Relaxed structures from a DFT study of these cases:
- a 2-atom W cluster on α-cristobalite SiO2(101) with 4.9 F per nm²
- a single W adatom on α-cristobalite SiO2(101) with 4.9 F per nm²
- a 3-atom W cluster on α-cristobalite SiO2(101) with 4.9 F per nm²
- a 4-atom W cluster on α-cristobalite SiO2(101) with 4.9 F per nm²
- a 5-atom W cluster on α-cristobalite SiO2(101) with 4.9 F per nm²
- a 6-atom W cluster on α-cristobalite SiO2(101) with 4.9 F per nm²

They can include metastable forms and reference structures, such as a clean host or a free molecule. Learned potentials proposed many of the starting structures, and made any amorphous part.

A slab (F8H8O56Si32W4), relaxed in r2SCAN+rVV10 with the first 40 atoms held:
108
Lattice="12.8567 0 0 -2.0524 12.6918 0 0 0 26.7" pbc="T T F"
H 7.08 2.814 2
H 3.353 5.987 2
H -0.375 9.16 2
H 8.755 12.333 2
H 1.73 0.184 2.474
H 10.859 3.357 2.474
H 7.132 6.53 2.474
H 3.405 9.703 2.474
O 5.86 1.102 3.332
O 2.133 4.275 3.332
O 11.262 7.448 3.332
O 7.535 10.621 3.332
Si 6.589 2.542 3.355
Si 2.862 5.715 3.355
Si -0.866 8.888 3.355
Si 8.264 12.061 3.355
Si 2.254 0.294 3.843
O 9.267 0.518 3.774
Si 11.383 3.467 3.843
O 5.539 3.691 3.774
Si 7.656 6.64 3.843
O 1.812 6.864 3.774
Si 3.929 9.813 3.843
O 10.941 10.037 3.774
O 0 2.816 3.898
O 9.129 5.989 3.898
O 5.402 9.162 3.898
O 1.675 12.335 3.898
Si 5.232 0.017 4.345
O 2.383 1.84 4.29
Si 1.505 3.19 4.345
O 11.512 5.013 4.29
Si 10.634 6.363 4.345
O 7.785 8.186 4.29
Si 6.907 9.536 4.345
O 4.058 11.359 4.29
O 7.806 2.578 4.414
O 4.078 5.75 4.414
O 0.351 8.923 4.414
O 9.48 12.096 4.414
Si 9.101 1.719 4.842
Si 5.376 4.891 4.841
Si 1.65 8.064 4.846
Si 10.78 11.238 4.848
O 10.405 2.675 4.867
O 6.679 5.848 4.865
O 2.954 9.019 4.866
O -0.775 12.194 4.865
O 5.26 0.659 5.832
O 1.486 3.839 5.818
O 10.693 7.004 5.829
O 6.951 10.149 5.84
O 8.886 1.119 6.322
O 5.183 4.283 6.319
O 1.466 7.472 6.34
O 10.602 10.64 6.336
O 9.538 5.217 7.317
Si 10.2 6.685 7.328
Si 6.464 9.845 7.346
Si 4.807 0.372 7.358
O 0.392 2.092 7.437
Si 1.115 3.533 7.358
O 5.756 8.396 7.371
O 2.072 11.595 7.358
O 11.085 0.603 7.68
O 7.372 3.781 7.734
Si 9.603 1.224 7.766
Si 5.877 4.395 7.769
O 3.6 6.946 7.83
Si 2.132 7.612 7.808
O 9.116 7.783 7.79
O -0.109 10.15 7.822
Si -1.602 10.767 7.812
O 5.405 10.967 7.803
O 3.757 1.452 7.885
O 0.04 4.638 7.871
O 9.734 2.766 8.239
O 2.452 3.658 8.222
O 5.996 5.939 8.236
O 6.096 0.426 8.335
Si 12.533 0.957 8.316
Si 8.854 4.106 8.255
Si 5.101 7.268 8.31
O 2.274 9.154 8.252
Si 1.389 10.497 8.304
O -1.507 12.298 8.298
O 11.437 6.753 8.367
O 7.716 9.906 8.363
O 8.699 0.406 8.82
O 5.011 3.534 8.816
Si -0.125 5.916 8.818
Si 8.99 9.031 8.806
O 10.327 9.92 8.824
Si 5.293 12.227 8.802
O 1.176 6.845 8.858
Si 3.502 2.649 8.975
F 2.011 1.562 9.729
F 8.801 4.658 9.731
F 12.257 1.447 9.788
F 5.083 7.789 9.799
F 1.365 11.03 9.785
F -0.396 5.445 10.322
F 8.758 8.492 10.261
F 5.048 11.714 10.264
W 4.636 3.343 11.056
W 2.418 2.631 11.448
W 3.373 5.081 11.992
W 1.196 4.472 12.074

A slab (F8H8O56Si32W4), relaxed in r2SCAN+rVV10 with the first 40 atoms held:
108
Lattice="12.8567 0 0 -2.0524 12.6918 0 0 0 26.7" pbc="T T F"
H 7.08 2.814 2
H 3.353 5.987 2
H -0.375 9.16 2
H 8.755 12.333 2
H 1.73 0.184 2.474
H 10.859 3.357 2.474
H 7.132 6.53 2.474
H 3.405 9.703 2.474
O 5.86 1.102 3.332
O 2.133 4.275 3.332
O 11.262 7.448 3.332
O 7.535 10.621 3.332
Si 6.589 2.542 3.355
Si 2.862 5.715 3.355
Si -0.866 8.888 3.355
Si 8.264 12.061 3.355
Si 2.254 0.294 3.843
O 9.267 0.518 3.774
Si 11.383 3.467 3.843
O 5.539 3.691 3.774
Si 7.656 6.64 3.843
O 1.812 6.864 3.774
Si 3.929 9.813 3.843
O 10.941 10.037 3.774
O 0 2.816 3.898
O 9.129 5.989 3.898
O 5.402 9.162 3.898
O 1.675 12.335 3.898
Si 5.232 0.017 4.345
O 2.383 1.84 4.29
Si 1.505 3.19 4.345
O 11.512 5.013 4.29
Si 10.634 6.363 4.345
O 7.785 8.186 4.29
Si 6.907 9.536 4.345
O 4.058 11.359 4.29
O 7.806 2.578 4.414
O 4.078 5.75 4.414
O 0.351 8.923 4.414
O 9.48 12.096 4.414
Si 9.105 1.719 4.846
Si 5.372 4.893 4.842
Si 10.781 11.241 4.846
O 10.408 2.673 4.866
O 6.679 5.843 4.865
Si 1.645 8.059 4.855
O 2.951 9.016 4.864
O -0.773 12.194 4.865
O 5.269 0.648 5.832
O 1.578 3.837 5.812
O 10.649 6.981 5.836
O 6.944 10.171 5.833
O 8.929 1.11 6.332
O 5.13 4.309 6.325
O 1.421 7.472 6.34
O 10.584 10.7 6.355
Si 4.71 0.371 7.317
O 0.213 2.196 7.306
Si 0.982 3.636 7.288
Si 10.129 6.752 7.347
O 5.689 8.45 7.332
Si 6.396 9.898 7.324
O 1.927 11.625 7.315
O 9.333 5.343 7.401
O -0.02 4.828 7.616
O 3.659 1.524 7.724
O 9.108 7.954 7.718
O 5.325 11.036 7.729
Si 9.483 1.298 7.838
O 7.23 3.794 7.808
Si 5.764 4.45 7.803
O 3.545 6.98 7.817
Si 2.045 7.599 7.826
Si -1.668 10.871 7.845
O -0.207 10.208 7.933
O 10.98 0.696 7.986
O 5.919 5.995 8.247
O 2.186 9.168 8.228
Si 12.5 1.083 8.298
O 9.57 2.843 8.254
Si 8.705 4.194 8.331
Si 5.035 7.335 8.287
Si 1.324 10.515 8.315
O -1.53 12.435 8.27
O 5.919 0.41 8.387
O 2.197 3.595 8.355
O 11.342 6.804 8.399
O 7.602 9.97 8.394
O 8.522 0.481 8.835
Si 3.489 2.737 8.774
O 4.797 3.669 8.832
Si 8.923 9.136 8.791
Si 5.163 12.239 8.791
O 1.155 6.805 8.899
O 10.193 10.122 8.863
Si -0.454 5.689 8.969
F 11.229 4.473 9.471
F -0.247 1.721 9.782
F 8.566 4.701 9.813
F 5.017 7.885 9.765
F 1.405 11.081 9.782
F 3.253 2.144 10.208
F 8.731 8.535 10.23
F 4.954 11.65 10.229
W 0.98 5.936 10.865
W -0.109 3.896 11.08
W -0.691 6.579 12.322
W -0.287 4.582 13.263

A slab (F8H8O56Si32W4, net moment 2 μB), relaxed in r2SCAN+rVV10 with the first 40 atoms held:
108
Lattice="12.8567 0 0 -2.0524 12.6918 0 0 0 26.7" pbc="T T F"
H 7.08 2.814 2
H 3.353 5.987 2
H -0.375 9.16 2
H 8.755 12.333 2
H 1.73 0.184 2.474
H 10.859 3.357 2.474
H 7.132 6.53 2.474
H 3.405 9.703 2.474
O 5.86 1.102 3.332
O 2.133 4.275 3.332
O 11.262 7.448 3.332
O 7.535 10.621 3.332
Si 6.589 2.542 3.355
Si 2.862 5.715 3.355
Si -0.866 8.888 3.355
Si 8.264 12.061 3.355
Si 2.254 0.294 3.843
O 9.267 0.518 3.774
Si 11.383 3.467 3.843
O 5.539 3.691 3.774
Si 7.656 6.64 3.843
O 1.812 6.864 3.774
Si 3.929 9.813 3.843
O 10.941 10.037 3.774
O 0 2.816 3.898
O 9.129 5.989 3.898
O 5.402 9.162 3.898
O 1.675 12.335 3.898
Si 5.232 0.017 4.345
O 2.383 1.84 4.29
Si 1.505 3.19 4.345
O 11.512 5.013 4.29
Si 10.634 6.363 4.345
O 7.785 8.186 4.29
Si 6.907 9.536 4.345
O 4.058 11.359 4.29
O 7.806 2.578 4.414
O 4.078 5.75 4.414
O 0.351 8.923 4.414
O 9.48 12.096 4.414
Si 9.104 1.72 4.843
Si 5.373 4.889 4.844
Si 1.65 8.065 4.846
Si 10.78 11.238 4.848
O 10.406 2.678 4.867
O 6.679 5.845 4.868
O 2.955 9.018 4.866
O -0.775 12.195 4.866
O 5.248 0.67 5.826
O 1.496 3.86 5.801
O 10.696 6.994 5.837
O 6.942 10.149 5.84
O 8.919 1.123 6.329
O 5.167 4.277 6.324
O 1.463 7.475 6.339
O 10.6 10.649 6.34
Si 1.15 3.564 7.343
O 9.5 5.245 7.34
Si 10.195 6.698 7.339
Si 4.768 0.404 7.352
O 5.767 8.405 7.4
Si 6.458 9.863 7.352
O 2.04 11.622 7.354
O 0.461 2.106 7.45
O 7.354 3.776 7.732
O 11.104 0.652 7.754
Si 9.605 1.248 7.788
Si 5.859 4.389 7.771
O 0.047 4.655 7.825
O 3.598 6.962 7.827
Si 2.131 7.628 7.805
O 9.135 7.823 7.789
O -0.111 10.14 7.821
Si -1.593 10.779 7.812
O 5.397 10.988 7.796
O 3.712 1.496 7.856
O 2.494 3.735 8.184
O 5.976 5.931 8.242
O 2.277 9.172 8.241
O 6.068 0.45 8.32
Si 12.58 0.979 8.322
O 9.723 2.793 8.253
Si 8.827 4.122 8.267
Si 5.095 7.273 8.323
Si 1.384 10.51 8.303
O -1.464 12.319 8.274
O 11.424 6.735 8.394
O 7.719 9.941 8.358
O 8.677 0.429 8.818
O 5.022 3.518 8.85
Si -0.117 5.911 8.801
Si 8.992 9.067 8.809
O 10.324 9.963 8.836
Si 5.266 12.252 8.792
O 1.169 6.861 8.854
Si 3.49 2.691 8.994
F 8.743 4.66 9.748
F 12.444 1.474 9.811
F 5.07 7.777 9.817
F 1.358 11.041 9.782
F -0.323 5.348 10.288
F 8.749 8.519 10.258
F 5.018 11.736 10.251
W 5.1 3.486 11.082
W 3.091 2.324 11.389
W 1.426 4.074 11.671
W 3.496 4.959 11.932
F 2.926 0.62 12.185

A slab (F8H8O56Si32W4), relaxed in r2SCAN+rVV10 with the first 40 atoms held:
108
Lattice="12.8567 0 0 -2.0524 12.6918 0 0 0 26.7" pbc="T T F"
H 7.08 2.814 2
H 3.353 5.987 2
H -0.375 9.16 2
H 8.755 12.333 2
H 1.73 0.184 2.474
H 10.859 3.357 2.474
H 7.132 6.53 2.474
H 3.405 9.703 2.474
O 5.86 1.102 3.332
O 2.133 4.275 3.332
O 11.262 7.448 3.332
O 7.535 10.621 3.332
Si 6.589 2.542 3.355
Si 2.862 5.715 3.355
Si -0.866 8.888 3.355
Si 8.264 12.061 3.355
Si 2.254 0.294 3.843
O 9.267 0.518 3.774
Si 11.383 3.467 3.843
O 5.539 3.691 3.774
Si 7.656 6.64 3.843
O 1.812 6.864 3.774
Si 3.929 9.813 3.843
O 10.941 10.037 3.774
O 0 2.816 3.898
O 9.129 5.989 3.898
O 5.402 9.162 3.898
O 1.675 12.335 3.898
Si 5.232 0.017 4.345
O 2.383 1.84 4.29
Si 1.505 3.19 4.345
O 11.512 5.013 4.29
Si 10.634 6.363 4.345
O 7.785 8.186 4.29
Si 6.907 9.536 4.345
O 4.058 11.359 4.29
O 7.806 2.578 4.414
O 4.078 5.75 4.414
O 0.351 8.923 4.414
O 9.48 12.096 4.414
Si 9.106 1.715 4.843
Si 5.369 4.893 4.844
Si 10.78 11.238 4.845
O 10.406 2.675 4.867
O 6.676 5.845 4.866
Si 1.643 8.055 4.859
O 2.946 9.018 4.857
O -0.775 12.195 4.866
O 5.296 0.7 5.812
O 1.534 3.844 5.817
O 6.967 10.225 5.807
O 10.642 6.95 5.856
O 8.95 1.069 6.318
O 5.122 4.302 6.327
O 10.597 10.658 6.343
O 1.442 7.468 6.353
O 9.053 5.332 7.196
Si 4.73 0.454 7.298
O 0.238 2.112 7.272
Si 0.915 3.595 7.279
Si 9.972 6.667 7.299
Si 6.553 9.998 7.344
O 1.872 11.757 7.261
O 3.804 7.144 7.414
O 6.022 8.492 7.467
O -0.16 4.718 7.647
O 3.715 1.635 7.717
Si 2.306 7.698 7.714
O 9.06 7.95 7.684
Si 9.511 1.32 7.814
Si 5.725 4.447 7.815
O -0.106 10.161 7.83
Si -1.583 10.797 7.806
O 5.429 11.072 7.774
O 7.125 3.651 7.888
O 10.991 0.698 8.015
O 2.399 9.304 7.976
O 9.587 2.899 8.102
Si 8.614 4.168 8.222
O 6.019 5.984 8.209
Si 5.18 7.354 8.205
Si 1.413 10.539 8.201
O -1.511 12.357 8.245
Si 12.535 1.017 8.297
O 7.826 10.174 8.327
O 5.931 0.417 8.373
O 2.109 3.602 8.371
O 11.037 6.474 8.485
O 8.523 0.582 8.85
Si 3.439 2.808 8.782
Si 8.999 9.151 8.753
Si 5.197 12.294 8.804
O 4.689 3.809 8.874
O 10.379 9.967 8.86
O 1.779 6.983 9.02
Si -0.711 5.41 9.059
F 11.277 4.137 9.671
F 8.63 4.745 9.688
F 4.913 7.792 9.696
F 1.485 11.009 9.705
F -0.145 1.619 9.772
F 3.187 2.187 10.21
F 8.704 8.567 10.186
F 4.984 11.727 10.25
W 0.949 6.168 10.6
W 0.34 3.998 11.282
W -0.888 6.766 11.925
W -0.022 5.149 13.223

A slab (F8H8O56Si32W4), relaxed in r2SCAN+rVV10 with the first 40 atoms held:
108
Lattice="12.8567 0 0 -2.0524 12.6918 0 0 0 26.7" pbc="T T F"
H 7.08 2.814 2
H 3.353 5.987 2
H -0.375 9.16 2
H 8.755 12.333 2
H 1.73 0.184 2.474
H 10.859 3.357 2.474
H 7.132 6.53 2.474
H 3.405 9.703 2.474
O 5.86 1.102 3.332
O 2.133 4.275 3.332
O 11.262 7.448 3.332
O 7.535 10.621 3.332
Si 6.589 2.542 3.355
Si 2.862 5.715 3.355
Si -0.866 8.888 3.355
Si 8.264 12.061 3.355
Si 2.254 0.294 3.843
O 9.267 0.518 3.774
Si 11.383 3.467 3.843
O 5.539 3.691 3.774
Si 7.656 6.64 3.843
O 1.812 6.864 3.774
Si 3.929 9.813 3.843
O 10.941 10.037 3.774
O 0 2.816 3.898
O 9.129 5.989 3.898
O 5.402 9.162 3.898
O 1.675 12.335 3.898
Si 5.232 0.017 4.345
O 2.383 1.84 4.29
Si 1.505 3.19 4.345
O 11.512 5.013 4.29
Si 10.634 6.363 4.345
O 7.785 8.186 4.29
Si 6.907 9.536 4.345
O 4.058 11.359 4.29
O 7.806 2.578 4.414
O 4.078 5.75 4.414
O 0.351 8.923 4.414
O 9.48 12.096 4.414
Si 1.649 8.064 4.84
Si 10.778 11.242 4.837
Si 9.1 1.718 4.855
O 10.407 2.671 4.863
Si 5.377 4.896 4.857
O 6.686 5.843 4.86
O 2.949 9.022 4.865
O -0.774 12.192 4.866
O 5.275 0.622 5.848
O 1.509 3.801 5.843
O 10.636 6.994 5.837
O 7.048 10.109 5.839
O 8.88 1.143 6.341
O 1.401 7.487 6.324
O 10.575 10.654 6.328
O 5.165 4.366 6.361
Si 6.284 9.957 7.239
Si 4.661 0.406 7.324
O 0.02 2.225 7.326
Si 0.889 3.592 7.318
Si 10.046 6.759 7.319
O 5.478 8.58 7.349
O 1.671 11.758 7.253
O 9.275 5.345 7.354
O 5.379 11.27 7.401
O 3.724 1.664 7.689
O -0.073 4.836 7.682
O 9.02 7.965 7.693
Si 2.014 7.675 7.807
Si 11.078 10.903 7.837
Si 9.351 1.31 7.881
Si 5.69 4.634 7.876
O 3.47 7.042 7.908
O 10.831 0.657 8.034
O 7.137 3.923 8.024
O 2.123 9.278 8.144
O -0.332 10.214 8.063
Si 1.205 10.591 8.233
O -1.635 12.464 8.194
Si 12.348 1.089 8.338
O 9.51 2.876 8.262
O 5.853 6.184 8.268
O 2.066 3.544 8.416
Si 8.669 4.24 8.369
O 11.24 6.819 8.403
O 5.754 0.215 8.49
Si 4.933 7.542 8.535
O 7.429 9.952 8.458
Si 3.454 2.817 8.788
Si -0.279 6 8.781
O 0.982 6.998 8.845
Si 8.817 9.139 8.762
O 10.036 10.175 8.826
Si 5.096 12.086 8.828
O 8.315 0.566 8.859
O 4.65 3.883 8.86
F 1.487 11.093 9.745
F 12.484 1.627 9.808
F 8.811 4.818 9.826
F 3.301 2.146 10.198
F -0.464 5.367 10.202
F 8.628 8.572 10.22
W 5.943 10.128 10.426
W 3.639 10.139 10.524
W 4.72 7.976 11.064
F 4.53 6.353 11.998
W 4.895 10.05 12.608
F 5.112 10.784 14.34

A slab (F8H8O56Si32W4), relaxed in r2SCAN+rVV10 with the first 40 atoms held:
108
Lattice="12.8567 0 0 -2.0524 12.6918 0 0 0 26.7" pbc="T T F"
H 7.08 2.814 2
H 3.353 5.987 2
H -0.375 9.16 2
H 8.755 12.333 2
H 1.73 0.184 2.474
H 10.859 3.357 2.474
H 7.132 6.53 2.474
H 3.405 9.703 2.474
O 5.86 1.102 3.332
O 2.133 4.275 3.332
O 11.262 7.448 3.332
O 7.535 10.621 3.332
Si 6.589 2.542 3.355
Si 2.862 5.715 3.355
Si -0.866 8.888 3.355
Si 8.264 12.061 3.355
Si 2.254 0.294 3.843
O 9.267 0.518 3.774
Si 11.383 3.467 3.843
O 5.539 3.691 3.774
Si 7.656 6.64 3.843
O 1.812 6.864 3.774
Si 3.929 9.813 3.843
O 10.941 10.037 3.774
O 0 2.816 3.898
O 9.129 5.989 3.898
O 5.402 9.162 3.898
O 1.675 12.335 3.898
Si 5.232 0.017 4.345
O 2.383 1.84 4.29
Si 1.505 3.19 4.345
O 11.512 5.013 4.29
Si 10.634 6.363 4.345
O 7.785 8.186 4.29
Si 6.907 9.536 4.345
O 4.058 11.359 4.29
O 7.806 2.578 4.414
O 4.078 5.75 4.414
O 0.351 8.923 4.414
O 9.48 12.096 4.414
Si 9.103 1.718 4.846
Si 5.376 4.891 4.847
Si 1.652 8.067 4.838
Si 10.779 11.237 4.85
O 10.408 2.673 4.866
O 6.679 5.847 4.865
O 2.953 9.024 4.864
O -0.774 12.192 4.866
O 5.271 0.644 5.834
O 1.508 3.819 5.839
O 10.658 6.991 5.835
O 6.936 10.169 5.83
O 8.901 1.119 6.33
O 5.181 4.292 6.331
O 1.463 7.452 6.308
O 10.587 10.652 6.344
Si 4.725 0.363 7.326
O 0.267 2.049 7.297
Si 0.968 3.506 7.331
O 9.338 5.245 7.266
Si 10.094 6.671 7.311
O 5.676 8.442 7.329
Si 6.394 9.887 7.321
O 1.949 11.611 7.327
O 3.673 1.512 7.735
O 9.043 7.818 7.746
O 5.347 11.036 7.745
Si 9.516 1.264 7.819
Si 5.788 4.433 7.824
O -0.116 4.602 7.809
O 3.569 6.941 7.85
Si 2.09 7.583 7.792
Si -1.647 10.781 7.834
O 10.984 0.6 7.883
O 7.248 3.75 7.903
O -0.161 10.163 7.865
O 9.663 2.817 8.237
O 5.96 5.985 8.237
O 2.235 9.146 8.182
Si 12.489 0.974 8.314
Si 8.759 4.144 8.291
Si 5.063 7.318 8.306
Si 1.351 10.472 8.295
O -1.542 12.321 8.298
O 5.938 0.409 8.389
O 2.19 3.554 8.383
O 11.302 6.672 8.378
O 7.628 9.935 8.363
O 1.114 6.739 8.733
O 8.539 0.491 8.838
Si 3.5 2.718 8.797
O 4.793 3.672 8.833
Si -0.225 5.88 8.8
Si 8.902 9.048 8.776
O 10.24 9.945 8.822
Si 5.184 12.244 8.805
F 8.823 4.746 9.742
F 12.512 1.587 9.761
F 5.096 7.875 9.778
F 1.513 11.11 9.768
F 3.299 2.119 10.231
F 8.686 8.513 10.239
F 4.971 11.659 10.242
F -0.364 5.313 10.291
W -1.21 8.926 11.297
W 0.926 9.693 11.604
W 0.106 7.156 11.928
W 2.274 7.898 12.062

A slab (F8H8O56Si32W4, net moment 2 μB), relaxed in r2SCAN+rVV10 with the first 40 atoms held:
108
Lattice="12.8567 0 0 -2.0524 12.6918 0 0 0 26.7" pbc="T T F"
H 7.08 2.814 2
H 3.353 5.987 2
H -0.375 9.16 2
H 8.755 12.333 2
H 1.73 0.184 2.474
H 10.859 3.357 2.474
H 7.132 6.53 2.474
H 3.405 9.703 2.474
O 5.86 1.102 3.332
O 2.133 4.275 3.332
O 11.262 7.448 3.332
O 7.535 10.621 3.332
Si 6.589 2.542 3.355
Si 2.862 5.715 3.355
Si -0.866 8.888 3.355
Si 8.264 12.061 3.355
Si 2.254 0.294 3.843
O 9.267 0.518 3.774
Si 11.383 3.467 3.843
O 5.539 3.691 3.774
Si 7.656 6.64 3.843
O 1.812 6.864 3.774
Si 3.929 9.813 3.843
O 10.941 10.037 3.774
O 0 2.816 3.898
O 9.129 5.989 3.898
O 5.402 9.162 3.898
O 1.675 12.335 3.898
Si 5.232 0.017 4.345
O 2.383 1.84 4.29
Si 1.505 3.19 4.345
O 11.512 5.013 4.29
Si 10.634 6.363 4.345
O 7.785 8.186 4.29
Si 6.907 9.536 4.345
O 4.058 11.359 4.29
O 7.806 2.578 4.414
O 4.078 5.75 4.414
O 0.351 8.923 4.414
O 9.48 12.096 4.414
Si 9.103 1.718 4.847
Si 5.376 4.891 4.845
Si 1.649 8.063 4.848
Si 10.78 11.241 4.841
O 10.407 2.673 4.866
O 6.68 5.847 4.866
O 2.952 9.02 4.865
O -0.772 12.192 4.865
O 5.264 0.644 5.834
O 1.535 3.82 5.832
O 10.657 6.988 5.837
O 6.941 10.158 5.84
O 8.902 1.122 6.332
O 5.173 4.292 6.328
O 1.447 7.471 6.333
O 10.573 10.653 6.325
Si 4.724 0.357 7.325
O 0.242 2.09 7.292
Si 0.973 3.532 7.318
O 9.37 5.238 7.291
Si 10.116 6.67 7.323
O 5.626 8.421 7.278
Si 6.361 9.857 7.315
O 1.962 11.596 7.324
O 3.662 1.493 7.745
O -0.082 4.673 7.737
O 5.324 11.013 7.742
Si 9.517 1.256 7.823
Si 5.782 4.431 7.82
Si 2.054 7.584 7.829
O 9.047 7.811 7.755
O -0.18 10.159 7.831
Si -1.656 10.809 7.807
O 10.99 0.602 7.88
O 7.25 3.765 7.883
O 3.529 6.932 7.882
O 5.934 5.984 8.241
O -1.516 12.352 8.245
Si 12.494 0.993 8.304
O 9.647 2.804 8.26
Si 8.758 4.142 8.303
Si 5.034 7.315 8.293
O 2.211 9.143 8.25
Si 1.324 10.472 8.282
O 5.942 0.406 8.382
O 2.189 3.555 8.379
O 11.316 6.709 8.392
O 7.561 9.86 8.402
O 8.546 0.457 8.829
Si 3.493 2.711 8.796
O 4.796 3.654 8.826
Si -0.232 5.872 8.822
O 1.091 6.778 8.82
Si 8.903 9.06 8.75
O 10.188 10.015 8.781
Si 5.179 12.228 8.799
F 5.09 7.913 9.745
F 12.528 1.583 9.758
F 8.789 4.743 9.754
F 1.414 11.13 9.757
F 3.291 2.125 10.234
F -0.425 5.231 10.237
F 4.955 11.646 10.235
F 8.814 8.544 10.259
W 0.206 10.13 11.529
W 10.913 9.052 11.588
W -0.071 8.063 12.647
W -1.161 9.906 13.639

A slab (F8H8O56Si32W4), relaxed in r2SCAN+rVV10 with the first 40 atoms held:
108
Lattice="12.8567 0 0 -2.0524 12.6918 0 0 0 26.7" pbc="T T F"
H 7.08 2.814 2
H 3.353 5.987 2
H -0.375 9.16 2
H 8.755 12.333 2
H 1.73 0.184 2.474
H 10.859 3.357 2.474
H 7.132 6.53 2.474
H 3.405 9.703 2.474
O 5.86 1.102 3.332
O 2.133 4.275 3.332
O 11.262 7.448 3.332
O 7.535 10.621 3.332
Si 6.589 2.542 3.355
Si 2.862 5.715 3.355
Si -0.866 8.888 3.355
Si 8.264 12.061 3.355
Si 2.254 0.294 3.843
O 9.267 0.518 3.774
Si 11.383 3.467 3.843
O 5.539 3.691 3.774
Si 7.656 6.64 3.843
O 1.812 6.864 3.774
Si 3.929 9.813 3.843
O 10.941 10.037 3.774
O 0 2.816 3.898
O 9.129 5.989 3.898
O 5.402 9.162 3.898
O 1.675 12.335 3.898
Si 5.232 0.017 4.345
O 2.383 1.84 4.29
Si 1.505 3.19 4.345
O 11.512 5.013 4.29
Si 10.634 6.363 4.345
O 7.785 8.186 4.29
Si 6.907 9.536 4.345
O 4.058 11.359 4.29
O 7.806 2.578 4.414
O 4.078 5.75 4.414
O 0.351 8.923 4.414
O 9.48 12.096 4.414
Si 9.105 1.72 4.846
Si 5.376 4.891 4.847
Si 1.646 8.065 4.844
Si 10.776 11.235 4.845
O 10.409 2.674 4.867
O 6.68 5.845 4.867
O 2.953 9.017 4.867
O -0.775 12.191 4.866
O 5.267 0.651 5.832
O 1.54 3.83 5.83
O 10.703 7.004 5.819
O 6.936 10.146 5.842
O 8.91 1.152 6.345
O 5.181 4.29 6.332
O 1.412 7.479 6.328
O 10.563 10.643 6.331
Si 4.726 0.369 7.324
O 0.255 2.124 7.318
Si 0.999 3.558 7.324
O 9.373 5.35 7.327
Si 10.141 6.78 7.309
O 1.952 11.617 7.324
O 5.668 8.49 7.425
Si 6.438 9.91 7.362
O 3.66 1.506 7.739
O 9.145 7.979 7.667
O 5.4 11.094 7.742
Si 9.523 1.329 7.832
Si 5.781 4.453 7.825
O -0.047 4.703 7.757
O 3.539 6.969 7.785
Si 2.068 7.62 7.798
O -0.184 10.147 7.85
Si -1.657 10.805 7.802
O 10.99 0.661 7.908
O 7.27 3.831 7.901
O 9.671 2.889 8.24
O 2.21 9.168 8.24
O -1.507 12.365 8.208
Si 12.51 1.006 8.302
Si 8.776 4.224 8.3
O 5.883 5.996 8.263
Si 5.012 7.343 8.337
Si 1.32 10.503 8.298
O 5.941 0.429 8.384
O 2.221 3.588 8.378
O 11.362 6.779 8.366
O 7.668 9.982 8.398
Si 3.51 2.719 8.793
O 4.827 3.639 8.836
Si -0.206 5.926 8.799
O 1.117 6.839 8.841
Si 5.207 12.291 8.8
O 8.537 0.577 8.858
O 10.242 10.057 8.876
Si 8.783 8.922 8.962
F 7.522 7.698 9.614
F 12.571 1.547 9.78
F 8.816 4.807 9.776
F 4.842 7.835 9.821
F 1.329 11.064 9.769
F 3.287 2.142 10.235
F -0.433 5.362 10.248
F 4.995 11.709 10.242
W 10.282 9.487 10.952
W 8.973 7.635 11.213
W -1.372 8.518 12.673
W 9.469 7.904 13.446
